Relaxed structures from a DFT study of a Ge vacancy near the interface of pseudomorphic Si0.5Ge0.5 on Si(001)

They can include metastable forms and reference structures, such as a clean host or a free molecule. Learned potentials proposed many of the starting structures, and made any amorphous part.

A periodic cell (Ge59Si180, charge -2, net moment 2 μB), relaxed in r2SCAN:
239
Lattice="12.174 0 0 0 12.174 0 0 0 33.1968" pbc="T T T"
Ge 7.907 0.596 0.712
Si 11.588 1.819 0.696
Si 3.043 3.024 0.75
Si 6.672 4.267 0.69
Ge 10.342 5.471 0.688
Ge 1.832 6.672 0.733
Si 5.465 7.965 0.703
Ge 9.117 9.162 0.719
Ge 0.627 10.314 0.719
Si 4.268 11.573 0.743
Ge 0.022 0.022 2.134
Si 3.652 1.208 2.13
Ge 7.25 2.455 2.129
Ge 10.995 3.629 2.122
Si 2.416 4.82 2.133
Ge 6.072 6.112 2.072
Ge 9.781 7.316 2.149
Si 1.23 8.499 2.141
Si 4.895 9.761 2.112
Si 8.482 10.96 2.145
Si 1.865 0.613 3.534
Si 5.444 1.792 3.538
Ge 9.125 3.045 3.545
Si 0.629 4.259 3.541
Ge 4.231 5.478 3.524
Ge 7.892 6.734 3.549
Si 11.635 7.881 3.531
Ge 3.063 9.145 3.526
Si 6.683 10.36 3.529
Ge 10.315 11.557 3.531
Si 0.026 6.071 4.903
Si 3.65 7.307 4.93
Si 7.285 8.566 4.926
Ge 10.99 9.695 4.924
Si 2.47 10.997 4.919
Si 6.08 12.169 4.916
Ge 9.723 1.214 5.014
Ge 1.225 2.426 4.962
Ge 4.87 3.621 4.966
Ge 8.495 4.881 4.984
Si 7.842 0.618 6.347
Ge 1.845 6.656 6.337
Ge 5.475 7.906 6.328
Ge 0.648 10.408 6.342
Si 4.267 11.596 6.295
Si 11.577 1.818 6.396
Si 3.044 3.052 6.382
Si 6.695 4.217 6.383
Ge 10.395 5.489 6.358
Ge 9.12 9.102 6.353
Si 7.282 2.415 7.749
Si 10.975 3.639 7.731
Ge 4.853 9.789 7.736
Si 0.012 0.02 7.784
Ge 3.655 1.211 7.765
Si 2.449 4.835 7.769
Ge 6.085 6.044 7.787
Si 9.723 7.285 7.781
Ge 1.198 8.517 7.763
Ge 8.569 11.011 7.754
Ge 9.174 2.933 9.123
Si 1.795 0.662 9.172
Si 5.488 1.865 9.162
Ge 0.619 4.193 9.178
Si 4.229 5.432 9.171
Si 7.936 6.67 9.155
Ge 11.524 7.901 9.221
Ge 3.022 9.172 9.208
Ge 6.717 10.383 9.174
Si 10.387 11.617 9.176
Ge 8.533 4.816 10.523
Si 2.397 11.045 10.544
Ge 6.21 0.103 10.605
Si 0.967 2.31 10.629
Si 4.755 3.61 10.56
Si 0.008 6.035 10.574
Ge 3.645 7.266 10.591
Ge 7.332 8.494 10.575
Si 10.935 9.795 10.554
Ge 10.194 1.313 10.698
Si 2.885 3.013 11.918
Ge 6.646 4.183 11.945
Ge 4.251 11.645 11.938
Si 8.136 0.67 11.964
Ge 10.422 5.275 11.998
Si 1.784 6.669 11.97
Si 5.492 7.884 11.965
Si 9.163 9.154 11.963
Ge 0.535 10.567 11.975
Si 12.014 0.359 13.281
Si 3.61 1.283 13.342
Ge 11.091 3.214 13.307
Ge 9.727 7.244 13.324
Ge 1.18 8.579 13.3
Ge 4.887 9.746 13.321
Si 8.602 10.989 13.34
Si 7.38 2.403 13.369
Si 2.384 4.845 13.352
Ge 6.056 6.06 13.394
Ge 1.756 0.636 14.696
Ge 5.483 1.837 14.734
Si 0.571 4.24 14.724
Ge 6.75 10.395 14.734
Si 10.398 11.602 14.726
Si 9.16 3.068 14.751
Si 4.193 5.444 14.76
Si 7.918 6.651 14.763
Ge 11.537 7.952 14.777
Ge 3.046 9.094 14.761
Si 8.527 4.853 16.141
Si 6.075 0.011 16.166
Ge 9.7 1.217 16.156
Ge 1.234 2.484 16.184
Si 4.868 3.672 16.151
Ge 0.007 6.06 16.154
Si 3.643 7.254 16.159
Ge 7.322 8.497 16.152
Si 10.941 9.804 16.152
Ge 2.417 10.974 16.159
Si 11.553 1.834 17.55
Si 6.696 4.274 17.51
Si 10.322 5.468 17.536
Si 5.454 7.895 17.526
Si 9.155 9.15 17.54
Si 0.576 10.354 17.546
Si 4.272 11.575 17.54
Si 7.873 0.602 17.556
Si 3.087 3.06 17.561
Si 1.84 6.694 17.553
Si 12.163 0.01 18.907
Si 3.665 1.222 18.91
Si 7.288 2.447 18.895
Si 10.942 3.654 18.909
Si 2.449 4.875 18.919
Si 6.084 6.085 18.896
Si 9.744 7.308 18.893
Si 1.21 8.526 18.898
Si 4.862 9.733 18.89
Si 8.505 10.955 18.909
Si 1.825 0.613 20.261
Si 5.479 1.835 20.277
Si 9.116 3.046 20.266
Si 0.605 4.264 20.262
Si 4.268 5.485 20.279
Si 7.912 6.703 20.255
Si 11.565 7.908 20.265
Si 3.036 9.139 20.26
Si 6.685 10.336 20.266
Si 10.336 11.571 20.267
Si 9.728 1.221 21.63
Si 1.213 2.438 21.625
Si 4.868 3.657 21.64
Si 8.515 4.876 21.624
Si 0 6.087 21.63
Si 3.65 7.315 21.629
Si 7.3 8.518 21.632
Si 10.95 9.74 21.623
Si 2.433 10.963 21.627
Si 6.086 12.172 21.626
Si 7.908 0.606 22.994
Si 11.56 1.829 22.988
Si 3.037 3.048 22.992
Si 6.696 4.266 22.996
Si 10.344 5.48 22.988
Si 1.824 6.7 22.992
Si 5.475 7.915 22.995
Si 9.128 9.13 22.991
Si 0.603 10.351 22.986
Si 4.258 11.57 22.99
Si 12.169 0.003 24.352
Si 3.649 1.222 24.352
Si 7.303 2.435 24.355
Si 10.953 3.655 24.353
Si 2.431 4.874 24.355
Si 6.083 6.089 24.359
Si 9.737 7.304 24.355
Si 1.212 8.526 24.352
Si 4.867 9.743 24.353
Si 8.519 10.955 24.356
Si 1.822 0.614 25.713
Si 5.475 1.828 25.715
Si 9.13 3.042 25.718
Si 0.604 4.267 25.716
Si 4.257 5.478 25.718
Si 7.912 6.696 25.719
Si 11.562 7.917 25.718
Si 3.04 9.134 25.713
Si 6.692 10.348 25.717
Si 10.345 11.567 25.718
Si 6.084 0.001 27.076
Si 9.738 1.218 27.084
Si 1.216 2.441 27.077
Si 4.869 3.651 27.081
Si 8.52 4.867 27.082
Si 12.171 6.091 27.083
Si 3.646 7.306 27.075
Si 7.301 8.521 27.08
Si 10.953 9.742 27.083
Si 2.432 10.961 27.073
Si 7.907 0.609 28.442
Si 11.568 1.829 28.443
Si 3.043 3.047 28.442
Si 6.694 4.256 28.445
Si 10.345 5.478 28.445
Si 1.824 6.701 28.444
Si 5.473 7.908 28.436
Si 9.124 9.133 28.445
Si 0.61 10.354 28.438
Si 4.257 11.567 28.437
Si 0.011 0.005 29.806
Si 3.649 1.219 29.803
Si 7.298 2.429 29.812
Si 10.959 3.651 29.808
Si 2.438 4.875 29.805
Si 6.079 6.082 29.803
Si 9.729 7.303 29.805
Si 1.217 8.533 29.803
Si 4.866 9.736 29.792
Si 8.518 10.962 29.808
Si 1.836 0.608 31.18
Si 5.465 1.828 31.176
Si 9.13 3.036 31.167
Si 0.618 4.255 31.167
Si 4.259 5.48 31.179
Si 7.898 6.695 31.167
Si 11.56 7.919 31.155
Si 3.048 9.135 31.166
Si 6.683 10.349 31.16
Si 10.355 11.573 31.159
Si 9.766 1.221 32.533
Si 1.235 2.436 32.546
Si 4.846 3.648 32.55
Si 8.485 4.854 32.517
Si 0.004 6.091 32.501
Si 3.667 7.319 32.532
Si 7.279 8.523 32.523
Si 10.957 9.746 32.511
Si 2.472 10.959 32.541
Si 6.057 12.165 32.526

A periodic cell (Ge59Si180, charge -4), relaxed in r2SCAN:
239
Lattice="12.174 0 0 0 12.174 0 0 0 33.1968" pbc="T T T"
Ge 7.914 0.575 0.72
Si 11.593 1.798 0.702
Si 6.678 4.245 0.698
Ge 10.351 5.45 0.695
Si 5.472 7.944 0.721
Ge 9.124 9.14 0.732
Ge 0.633 10.287 0.735
Si 3.048 3 0.758
Ge 1.842 6.646 0.752
Si 4.271 11.548 0.76
Ge 0.029 -0.001 2.144
Si 3.654 1.185 2.144
Ge 7.254 2.431 2.14
Ge 11.001 3.605 2.131
Ge 6.084 6.085 2.088
Si 4.894 9.733 2.137
Si 2.425 4.788 2.152
Ge 9.795 7.292 2.166
Si 1.233 8.468 2.166
Si 8.488 10.938 2.158
Si 5.448 1.766 3.549
Ge 4.246 5.441 3.545
Si 6.691 10.335 3.542
Ge 10.325 11.528 3.545
Si 1.869 0.584 3.551
Ge 9.134 3.011 3.558
Si 0.633 4.226 3.557
Ge 7.912 6.693 3.567
Si 11.644 7.843 3.565
Ge 3.061 9.106 3.562
Si 0.029 6.021 4.939
Si 7.296 8.531 4.925
Ge 11.002 9.67 4.946
Si 2.469 10.969 4.945
Si 6.086 12.146 4.926
Ge 9.736 1.183 5.031
Ge 1.227 2.396 4.982
Ge 4.888 3.586 4.997
Ge 8.515 4.835 5.013
Si 3.646 7.252 4.962
Ge 5.49 7.866 6.324
Si 4.276 11.569 6.306
Si 7.853 0.587 6.357
Si 11.587 1.778 6.426
Si 3.046 3.026 6.399
Si 6.723 4.168 6.421
Ge 10.411 5.418 6.414
Ge 1.842 6.586 6.387
Ge 9.127 9.056 6.359
Ge 0.65 10.386 6.383
Ge 4.863 9.746 7.725
Ge 8.559 10.964 7.747
Si 0.015 0.002 7.841
Ge 3.663 1.19 7.766
Si 7.326 2.363 7.8
Si 11.009 3.563 7.815
Si 2.434 4.755 7.847
Ge 6.096 6.014 7.792
Si 9.729 7.239 7.79
Ge 1.205 8.473 7.776
Si 1.838 0.618 9.203
Si 5.492 1.842 9.162
Ge 9.215 2.871 9.225
Si 4.248 5.414 9.179
Si 7.944 6.64 9.166
Ge 11.533 7.837 9.223
Ge 3.045 9.125 9.198
Ge 6.709 10.345 9.173
Si 10.364 11.528 9.184
Ge 0.628 4.059 9.327
Si 2.391 10.972 10.53
Ge 6.111 0.048 10.592
Si 4.837 3.619 10.554
Ge 8.559 4.8 10.55
Si 0.042 5.999 10.6
Ge 3.66 7.244 10.597
Ge 7.335 8.467 10.583
Si 10.947 9.724 10.553
Ge 9.991 1.08 10.809
Si 1.153 2.171 10.846
Ge 0.485 10.68 11.928
Ge 4.191 11.634 11.949
Si 7.964 0.582 11.986
Si 3.036 3.057 11.957
Ge 6.68 4.192 11.965
Ge 10.439 5.287 12.007
Si 1.79 6.716 11.982
Si 5.492 7.886 11.973
Si 9.162 9.137 11.962
Si 11.898 0.898 12.687
Ge 9.731 7.245 13.344
Ge 1.156 8.666 13.275
Ge 4.877 9.75 13.324
Si 3.642 1.3 13.376
Si 7.369 2.393 13.378
Ge 11.078 3.303 13.404
Si 2.407 4.886 13.359
Ge 6.062 6.07 13.403
Si 8.58 10.963 13.356
Ge 1.614 0.737 14.496
Si 10.465 11.787 14.5
Ge 6.734 10.393 14.746
Ge 5.497 1.849 14.762
Si 9.129 3.08 14.774
Si 0.607 4.295 14.752
Si 4.198 5.479 14.774
Si 7.914 6.674 14.773
Ge 11.535 8.018 14.766
Ge 3.02 9.14 14.752
Si 10.944 9.955 16.021
Ge 9.705 1.213 16.125
Si 8.516 4.881 16.145
Ge 0.004 6.125 16.148
Ge 2.352 11.084 16.05
Si 6.079 0.021 16.176
Ge 1.243 2.49 16.158
Si 4.863 3.694 16.157
Si 3.634 7.299 16.153
Ge 7.316 8.516 16.162
Si 7.882 0.621 17.548
Si 11.549 1.864 17.522
Si 6.689 4.298 17.514
Si 10.323 5.502 17.525
Si 5.444 7.925 17.527
Si 9.185 9.227 17.47
Si 0.56 10.411 17.483
Si 4.225 11.617 17.486
Si 3.076 3.082 17.554
Si 1.838 6.731 17.55
Si 9.75 7.37 18.845
Si 12.158 0.041 18.884
Si 3.658 1.245 18.898
Si 7.289 2.466 18.885
Si 10.941 3.679 18.89
Si 2.441 4.901 18.907
Si 6.076 6.113 18.893
Si 1.197 8.58 18.859
Si 4.832 9.777 18.856
Si 8.509 10.978 18.895
Si 1.818 0.635 20.248
Si 7.919 6.746 20.225
Si 11.564 7.942 20.238
Si 3.022 9.168 20.239
Si 6.671 10.365 20.235
Si 5.477 1.852 20.264
Si 9.117 3.071 20.253
Si 0.601 4.285 20.251
Si 4.261 5.506 20.271
Si 10.338 11.595 20.253
Si 6.084 0.016 21.614
Si 9.728 1.242 21.619
Si 1.21 2.457 21.616
Si 4.863 3.674 21.629
Si 8.517 4.909 21.601
Si 12.169 6.114 21.61
Si 3.64 7.34 21.613
Si 7.288 8.546 21.61
Si 10.948 9.762 21.611
Si 2.426 10.985 21.617
Si 7.908 0.621 22.983
Si 11.559 1.844 22.981
Si 3.035 3.061 22.984
Si 6.697 4.287 22.977
Si 10.343 5.5 22.975
Si 1.82 6.717 22.979
Si 5.469 7.932 22.98
Si 9.121 9.149 22.974
Si 0.601 10.365 22.979
Si 4.257 11.583 22.979
Si 12.167 0.015 24.346
Si 3.648 1.232 24.346
Si 7.302 2.452 24.341
Si 10.951 3.671 24.344
Si 2.428 4.887 24.344
Si 6.079 6.103 24.346
Si 9.731 7.32 24.343
Si 1.209 8.537 24.346
Si 4.865 9.755 24.345
Si 8.518 10.968 24.348
Si 1.823 0.619 25.71
Si 5.478 1.836 25.708
Si 9.129 3.05 25.711
Si 0.604 4.274 25.712
Si 4.256 5.484 25.711
Si 7.909 6.702 25.712
Si 11.559 7.923 25.712
Si 3.04 9.139 25.709
Si 6.693 10.353 25.713
Si 10.345 11.572 25.715
Si 6.085 0.005 27.074
Si 9.737 1.222 27.079
Si 1.216 2.445 27.075
Si 4.868 3.655 27.077
Si 8.518 4.871 27.078
Si 12.169 6.095 27.079
Si 3.647 7.309 27.073
Si 7.301 8.524 27.079
Si 10.953 9.745 27.081
Si 2.433 10.964 27.072
Si 7.91 0.605 28.441
Si 11.569 1.825 28.441
Si 3.045 3.043 28.442
Si 6.695 4.253 28.445
Si 10.346 5.474 28.443
Si 1.825 6.698 28.443
Si 5.475 7.904 28.438
Si 9.127 9.129 28.447
Si 0.612 10.351 28.439
Si 4.26 11.564 28.438
Si 0.011 0 29.809
Si 3.65 1.211 29.807
Si 7.299 2.421 29.814
Si 10.959 3.646 29.81
Si 2.439 4.869 29.808
Si 6.08 6.076 29.808
Si 9.732 7.296 29.809
Si 1.221 8.527 29.808
Si 4.869 9.73 29.797
Si 8.52 10.955 29.811
Si 1.839 0.593 31.188
Si 5.468 1.812 31.183
Si 9.133 3.025 31.172
Si 0.621 4.242 31.171
Si 4.263 5.466 31.187
Si 7.902 6.684 31.175
Si 11.567 7.905 31.163
Si 3.054 9.121 31.176
Si 6.688 10.337 31.169
Si 10.359 11.56 31.166
Si 9.77 1.206 32.537
Si 8.489 4.84 32.524
Si 0.013 6.075 32.509
Si 3.674 7.302 32.546
Si 7.282 8.509 32.534
Si 10.962 9.73 32.518
Si 6.057 12.146 32.538
Si 1.238 2.421 32.552
Si 4.849 3.63 32.558
Si 2.476 10.942 32.552

A periodic cell (Ge59Si180, charge -3, net moment 1 μB), relaxed in r2SCAN:
239
Lattice="12.174 0 0 0 12.174 0 0 0 33.1968" pbc="T T T"
Ge 7.913 0.574 0.72
Si 11.593 1.796 0.702
Si 6.678 4.244 0.698
Ge 10.351 5.449 0.695
Si 5.472 7.942 0.72
Ge 9.124 9.138 0.732
Ge 0.633 10.285 0.735
Si 3.047 2.999 0.758
Ge 1.842 6.645 0.75
Si 4.27 11.546 0.759
Si 3.653 1.184 2.144
Ge 7.254 2.431 2.14
Ge 11 3.603 2.13
Ge 6.083 6.084 2.088
Si 4.892 9.732 2.136
Ge 0.027 12.171 2.144
Si 2.425 4.788 2.151
Ge 9.794 7.29 2.166
Si 1.232 8.466 2.165
Si 8.487 10.937 2.156
Si 5.447 1.766 3.549
Ge 4.246 5.441 3.544
Si 6.69 10.334 3.541
Ge 10.323 11.526 3.545
Si 1.867 0.582 3.551
Ge 9.134 3.011 3.557
Si 0.632 4.225 3.555
Ge 7.912 6.692 3.566
Si 11.643 7.843 3.564
Ge 3.06 9.105 3.56
Si 0.029 6.02 4.938
Si 7.294 8.529 4.925
Ge 11 9.669 4.946
Si 2.467 10.968 4.944
Si 6.085 12.145 4.926
Ge 9.735 1.183 5.03
Ge 1.227 2.395 4.981
Ge 4.887 3.586 4.997
Ge 8.514 4.835 5.012
Si 3.645 7.251 4.962
Ge 5.488 7.866 6.324
Si 4.274 11.568 6.306
Si 7.851 0.587 6.357
Si 11.586 1.777 6.424
Si 3.045 3.026 6.398
Si 6.723 4.168 6.42
Ge 10.411 5.417 6.412
Ge 1.84 6.586 6.386
Ge 9.124 9.056 6.358
Ge 0.647 10.385 6.382
Ge 4.861 9.746 7.724
Ge 8.557 10.964 7.747
Si 0.014 0.003 7.84
Ge 3.663 1.19 7.766
Si 7.326 2.364 7.8
Si 11.009 3.564 7.814
Si 2.434 4.756 7.845
Ge 6.095 6.014 7.791
Si 9.729 7.238 7.789
Ge 1.204 8.474 7.776
Si 1.837 0.618 9.202
Si 5.491 1.842 9.162
Ge 9.216 2.871 9.225
Si 4.247 5.414 9.178
Si 7.943 6.64 9.164
Ge 11.531 7.838 9.222
Ge 3.043 9.126 9.197
Ge 6.707 10.345 9.172
Si 10.363 11.529 9.182
Ge 0.628 4.06 9.325
Ge 8.56 4.801 10.549
Si 2.39 10.974 10.53
Ge 6.11 0.048 10.591
Si 4.837 3.621 10.555
Si 0.043 6 10.599
Ge 3.659 7.245 10.596
Ge 7.334 8.467 10.581
Si 10.945 9.726 10.551
Ge 9.991 1.081 10.809
Si 1.154 2.173 10.844
Ge 0.482 10.681 11.927
Ge 4.191 11.634 11.948
Si 7.963 0.582 11.985
Si 3.036 3.058 11.957
Ge 6.681 4.193 11.964
Ge 10.44 5.287 12.006
Si 1.789 6.718 11.981
Si 5.491 7.886 11.971
Si 9.16 9.136 11.961
Si 11.897 0.898 12.689
Ge 9.732 7.245 13.343
Ge 1.156 8.669 13.274
Ge 4.877 9.751 13.323
Si 3.642 1.3 13.375
Si 7.369 2.394 13.377
Ge 11.08 3.304 13.405
Si 2.408 4.888 13.358
Ge 6.062 6.071 13.402
Si 8.579 10.963 13.355
Ge 1.614 0.738 14.497
Si 10.463 11.788 14.499
Ge 6.734 10.393 14.746
Ge 5.497 1.849 14.761
Si 9.13 3.08 14.774
Si 0.609 4.296 14.753
Si 4.199 5.479 14.774
Si 7.914 6.673 14.773
Ge 11.535 8.02 14.765
Ge 3.02 9.141 14.751
Si 10.945 9.957 16.02
Ge 2.354 11.085 16.05
Ge 9.706 1.213 16.126
Si 8.517 4.881 16.145
Ge 0.006 6.128 16.147
Si 6.081 0.022 16.174
Ge 1.245 2.491 16.159
Si 4.864 3.694 16.156
Si 3.635 7.301 16.152
Ge 7.316 8.517 16.162
Si 7.883 0.621 17.548
Si 11.551 1.865 17.522
Si 6.69 4.298 17.513
Si 10.325 5.503 17.524
Si 5.445 7.925 17.527
Si 9.185 9.228 17.469
Si 0.561 10.412 17.482
Si 4.226 11.617 17.485
Si 3.078 3.083 17.554
Si 1.839 6.732 17.55
Si 9.752 7.37 18.845
Si 12.159 0.042 18.883
Si 3.66 1.245 18.898
Si 7.291 2.466 18.885
Si 10.943 3.68 18.89
Si 2.443 4.901 18.907
Si 6.078 6.114 18.892
Si 1.198 8.581 18.859
Si 4.834 9.777 18.856
Si 8.511 10.978 18.894
Si 1.819 0.635 20.247
Si 7.921 6.746 20.224
Si 11.565 7.943 20.238
Si 3.023 9.168 20.238
Si 6.672 10.364 20.235
Si 5.478 1.852 20.264
Si 9.119 3.072 20.252
Si 0.602 4.285 20.25
Si 4.263 5.506 20.271
Si 10.34 11.595 20.253
Si 6.086 0.016 21.614
Si 9.729 1.243 21.619
Si 1.211 2.457 21.615
Si 4.865 3.674 21.629
Si 8.518 4.91 21.6
Si 12.171 6.115 21.609
Si 3.641 7.34 21.612
Si 7.29 8.546 21.609
Si 10.95 9.763 21.61
Si 2.427 10.985 21.616
Si 7.91 0.621 22.983
Si 11.56 1.844 22.98
Si 3.037 3.06 22.984
Si 6.699 4.286 22.977
Si 10.345 5.5 22.974
Si 1.821 6.717 22.978
Si 5.471 7.932 22.979
Si 9.123 9.148 22.974
Si 0.602 10.365 22.979
Si 4.258 11.583 22.979
Si 12.168 0.015 24.346
Si 3.649 1.232 24.345
Si 7.304 2.452 24.341
Si 10.952 3.67 24.343
Si 2.429 4.886 24.344
Si 6.08 6.103 24.346
Si 9.732 7.32 24.342
Si 1.211 8.538 24.345
Si 4.867 9.755 24.345
Si 8.52 10.968 24.348
Si 1.824 0.618 25.709
Si 5.479 1.835 25.707
Si 9.131 3.049 25.71
Si 0.605 4.273 25.711
Si 4.258 5.484 25.71
Si 7.911 6.702 25.711
Si 11.56 7.923 25.711
Si 3.041 9.138 25.708
Si 6.694 10.353 25.712
Si 10.346 11.572 25.714
Si 6.086 0.005 27.073
Si 9.739 1.222 27.079
Si 1.217 2.444 27.074
Si 4.869 3.655 27.076
Si 8.519 4.871 27.077
Si 12.17 6.095 27.079
Si 3.648 7.308 27.072
Si 7.302 8.524 27.078
Si 10.954 9.745 27.081
Si 2.434 10.963 27.072
Si 7.911 0.605 28.441
Si 11.57 1.825 28.441
Si 3.046 3.042 28.441
Si 6.696 4.252 28.445
Si 10.347 5.474 28.443
Si 1.827 6.697 28.443
Si 5.476 7.903 28.437
Si 9.128 9.128 28.446
Si 0.613 10.35 28.439
Si 4.261 11.563 28.437
Si 3.651 1.21 29.806
Si 7.299 2.421 29.814
Si 10.96 3.645 29.809
Si 2.441 4.868 29.807
Si 6.081 6.075 29.807
Si 9.733 7.296 29.809
Si 1.221 8.525 29.807
Si 4.87 9.729 29.796
Si 8.52 10.954 29.811
Si 0.012 12.172 29.808
Si 1.84 0.591 31.186
Si 5.468 1.811 31.182
Si 9.134 3.024 31.171
Si 0.623 4.241 31.171
Si 4.263 5.465 31.186
Si 7.902 6.683 31.174
Si 11.567 7.904 31.162
Si 3.054 9.12 31.174
Si 6.688 10.335 31.168
Si 10.36 11.559 31.165
Si 9.769 1.205 32.537
Si 8.49 4.839 32.524
Si 0.013 6.074 32.508
Si 3.674 7.301 32.545
Si 7.283 8.507 32.534
Si 10.962 9.729 32.519
Si 6.058 12.145 32.538
Si 1.238 2.419 32.551
Si 4.849 3.629 32.557
Si 2.475 10.941 32.552
